Trigonal Sc2ZnRhO6 from first principles

This crystal was modelled from La2ZnPtO6 (R-3; itself a constructed crystal) by replacing Pt by Ti, then replacing La by Sc, then replacing Ti by Rh.

Method
Our DFT code relaxed the cell in r2SCAN, with our DFT code's soft PAW datasets, plane waves to 500 eV, Gaussian smearing of 0.1 eV. A copy was also relaxed with the hybrid HSE06 (our DFT code) and PBEsol (our DFT code).

Computing times, on virtual CPUs of a shared AMD EPYC server
Method | k-points | One run
r2SCAN (our DFT code) | 7×7×7 | 1.7 min on 1 CPU
PBEsol (our DFT code) | 7×7×7 | 66 s on 1 CPU
r2SCAN (our DFT code, second run) | 7×7×7 | 71 s on 1 CPU
TASK (VASP) | 7×7×7 | not given
HSE06 (our DFT code) | 7×7×7 | 66 s on 8 CPUs
HSE06 (VASP) | 4×4×4 | not given
PBEsol+DMFT (w2dynamics) | 8×8×8 | not given
One run is the wall time to compute the 10-atom cell from scratch, at fixed geometry with those k-points, plus any analysis of its bands, orbitals and charges, which differs between methods. DMFT's k-points and times are for primitive cells, which can have fewer atoms, and one run covers its bands and all the iterations of its loop.

The density of states is a broadened average over interpolated bands, and can be 20% or more from the value at the Fermi level itself. The spins were started parallel, and another order may lie lower.

Structure
data_Sc2ZnRhO6
_symmetry_space_group_name_H-M 'R-3'
_symmetry_Int_Tables_number 148
_cell_length_a 5.332
_cell_length_b 5.332
_cell_length_c 13.813
_cell_angle_alpha 90
_cell_angle_beta 90
_cell_angle_gamma 120
loop_
_atom_site_label
_atom_site_fract_x
_atom_site_fract_y
_atom_site_fract_z
O1 0.054 0.3654 0.0759
Zn1 0 0 0
Sc1 0 0 0.2922
Rh1 0 0 0.5

Stability
At 0 K, r2SCAN finds no imaginary vibration at the zone centre.

Properties
Band gap (eV): r2SCAN gives 0.09, HSE06 gives 1.63, PBEsol gives 0.00
Formation energy (eV/atom): r2SCAN gives −2.384, HSE06 gives −2.281, PBEsol gives −2.221
Spin moment per atom (μB): r2SCAN gives 0.10, HSE06 gives 0.10, PBEsol gives 0.06
Volume per atom (Å³): r2SCAN gives 11.34, HSE06 gives 11.34, PBEsol gives 11.17
Bulk modulus (GPa): PBEsol gives 150
Density of states at E_F (states/eV per atom): PBEsol gives 0.57

The r2SCAN gap is so narrow that the bands may be crossed or inverted. Dynamical mean-field theory (PBEsol+DMFT in w2dynamics; U = 4.5 eV and J = 0.67 eV on Rh d; a static U of 8 eV on O p) describes the paramagnet at 600 K. Such results depend on U and J, and a gap is typically 0.6 eV off. The paramagnet is an insulator, whose states are 64% Rh d just below the gap and 75% just above. It has a gap of about 0.3 eV and unscreened d moments of up to 0.8 μB.